Relaxed crystal structures

La2OSe2 (P21/c), relaxed in r2SCAN:
{"group": "P2_1/c", "cell": {"a": 9.011, "b": 7.487, "c": 7.453, "beta": 99.47}, "sites": [["La", "4e", 0.0761, 0.1432, 0.3227], ["La", "4e", 0.3563, 0.5524, 0.2448], ["O", "4e", 0.1143, 0.0845, 0.6484], ["Se", "4e", 0.1762, 0.6359, 0.561], ["Se", "4e", 0.4213, 0.2243, 0.4719]]}

YCuOSe (P4/nmm), relaxed in PBEsol:
{"group": "P4/nmm", "origin": 2, "cell": {"a": 3.842, "c": 8.58}, "sites": [["Y", "2c", 0.25, 0.25, 0.3701], ["Cu", "2a", 0.75, 0.25, 0], ["O", "2b", 0.75, 0.25, 0.5], ["Se", "2c", 0.25, 0.25, 0.8172]]}

SrZn(SeO3)2 (P21/c), relaxed in r2SCAN:
{"group": "P2_1/c", "cell": {"a": 4.511, "b": 14.936, "c": 10.025, "beta": 111.47}, "sites": [["Sr", "4e", 0.215, 0.1172, 0.4562], ["Zn", "4e", 0.0065, 0.1495, 0.7716], ["Se", "4e", 0.1295, 0.6949, 0.4394], ["Se", "4e", 0.4718, 0.504, 0.7221], ["O", "4e", 0.0828, 0.2113, 0.9506], ["O", "4e", 0.1006, 0.5186, 0.727], ["O", "4e", 0.1589, 0.1839, 0.2211], ["O", "4e", 0.2246, 0.6938, 0.9263], ["O", "4e", 0.3326, 0.5363, 0.1099], ["O", "4e", 0.4192, 0.115, 0.752]]}

LaGaOSe2 (Pca21), relaxed in r2SCAN:
{"group": "Pca2_1", "cell": {"a": 6, "b": 12.294, "c": 5.978}, "sites": [["La", "4a", 0.0025, 0.0953, 0], ["Ga", "4a", 0.0787, 0.3985, 0.4099], ["O", "4a", 0.2507, 0.9986, 0.7469], ["Se", "4a", 0.0068, 0.7795, 1.0021], ["Se", "4a", 0.0279, 0.4155, 1.0062]]}

La2MgO2Se2 (P42/nmc), relaxed in r2SCAN:
{"group": "P4_2/nmc", "origin": 1, "cell": {"a": 4.05, "c": 18.65}, "sites": [["La", "4d", 0, 0.5, 0.1838], ["Mg", "2a", 0, 0, 0], ["O", "4c", 0, 0, 0.2493], ["Se", "4d", 0, 0.5, 0.4125]]}
